Relaxed surfaces of NbV2Mn6 (Fmmm)

Miller indices refer to the conventional cell with roughly a = 4.3 Å, b = 13.0 Å, c = 9.2 Å. A slab's termination, or an adsorbate's site, needn't be the most stable one. Unless it was free, the lattice is the bulk crystal's, which may come from another functional.

A (001) slab (24 Mn, 4 Nb and 8 V atoms), relaxed in r2SCAN:
36
Lattice="4.4403 0 0 2.2202 6.6683 0 0 0 30.9504" pbc="T T F"
Mn 0 0 7.269
Mn 2.22 2.279 7.314
Mn 4.44 4.389 7.314
Nb 2.22 0 8.747
V 4.44 2.246 8.788
V 2.22 4.423 8.788
Mn 0 0 10.224
Mn 2.22 2.232 10.254
Mn 4.44 4.437 10.254
Mn 2.22 0 11.807
Mn 4.44 2.248 11.805
Mn 2.22 4.42 11.805
Nb 0 0 13.247
V 2.22 2.247 13.256
V 4.44 4.421 13.256
Mn 2.22 0 14.693
Mn 4.44 2.244 14.698
Mn 2.22 4.425 14.698
Mn 0 0 16.258
Mn 2.22 2.244 16.253
Mn 4.44 4.425 16.253
Nb 2.22 0 17.704
V 4.44 2.247 17.695
V 2.22 4.421 17.695
Mn 0 0 19.144
Mn 2.22 2.248 19.146
Mn 4.44 4.42 19.146
Mn 2.22 0 20.726
Mn 4.44 2.231 20.698
Mn 2.22 4.437 20.698
Nb 0 0 22.204
V 2.22 2.246 22.162
V 4.44 4.423 22.162
Mn 4.44 2.28 23.637
Mn 2.22 4.388 23.637
Mn 2.22 0 23.682

A (133) slab (60 Mn, 10 Nb and 20 V atoms), relaxed in r2SCAN:
90
Lattice="9.4249 0 0 -0.011 12.9319 0 0 0 23.453" pbc="T T F"
Nb 3.149 2.125 7.276
Nb 7.856 8.591 7.276
V 9.414 2.138 7.427
V 4.696 8.604 7.427
Mn 1.602 0.008 7.533
V 6.29 2.129 7.466
Mn 1.52 4.25 7.53
Mn 4.769 4.265 7.473
Mn 7.849 4.275 7.469
Mn 3.074 6.453 7.513
Mn 6.309 6.473 7.533
V 1.572 8.595 7.466
Mn 0.051 10.731 7.473
Mn 3.131 10.741 7.469
Mn 6.227 10.715 7.53
Mn 7.781 12.919 7.513
Mn 4.744 -0.001 7.561
Mn 0.026 6.465 7.561
Mn 1.606 2.103 9.48
Mn 4.699 2.105 9.508
Mn 7.83 2.103 9.537
Mn 3.112 8.569 9.537
Mn 6.313 8.568 9.48
Mn 9.406 8.571 9.508
Mn 3.156 4.273 9.586
Mn 6.309 4.29 9.625
Mn 9.377 4.301 9.615
V 1.542 6.441 9.611
Nb 4.713 6.432 9.603
V 7.865 6.44 9.606
Mn 7.863 10.739 9.586
Mn 1.591 10.756 9.625
Mn 4.659 10.767 9.615
Nb -0.005 12.898 9.603
V 3.147 12.906 9.606
V 6.249 12.907 9.611
Mn 3.161 2.037 11.745
Mn 0.001 2.06 11.749
Mn 6.261 2.057 11.725
Nb 1.569 4.176 11.726
V 4.732 4.154 11.735
V 7.831 4.199 11.718
Mn 3.137 6.293 11.704
Mn 6.301 6.296 11.728
Mn 9.402 6.315 11.708
Mn 1.544 8.523 11.725
Mn 4.708 8.526 11.749
Mn 7.868 8.503 11.745
V 0.014 10.62 11.735
Nb 6.276 10.642 11.726
V 3.113 10.665 11.718
Mn 1.583 12.762 11.728
Mn 4.684 12.781 11.708
Mn 7.844 12.759 11.704
V 1.596 1.912 13.842
V 4.698 1.912 13.847
Mn 3.186 4.052 13.838
Mn 6.254 4.062 13.828
V 6.303 8.378 13.842
V 9.405 8.378 13.847
Mn 1.536 10.528 13.828
Mn 7.893 10.518 13.838
Nb 7.85 1.921 13.85
Mn 9.407 4.08 13.867
Mn 4.733 6.25 13.916
Mn 7.864 6.247 13.945
Nb 3.132 8.387 13.85
Mn 4.689 10.546 13.867
Mn 0.015 12.716 13.916
Mn 3.146 12.713 13.945
Mn 1.532 6.25 13.973
Mn 6.238 12.716 13.973
Mn 0.064 1.899 15.94
Mn 3.112 1.888 15.892
Mn 6.254 1.879 15.92
Mn 1.618 4.103 15.923
Mn 1.536 8.345 15.92
Mn 4.77 8.365 15.94
Mn 7.819 8.354 15.892
Mn 6.325 10.569 15.923
Mn 4.714 4.078 15.984
Mn 7.793 4.088 15.98
V 3.149 6.214 16.026
V 6.273 6.223 15.987
Mn -0.004 10.544 15.984
Mn 3.076 10.554 15.98
V 1.555 12.689 15.987
V 7.856 12.68 16.026
Nb 9.413 6.228 16.177
Nb 4.695 12.694 16.177
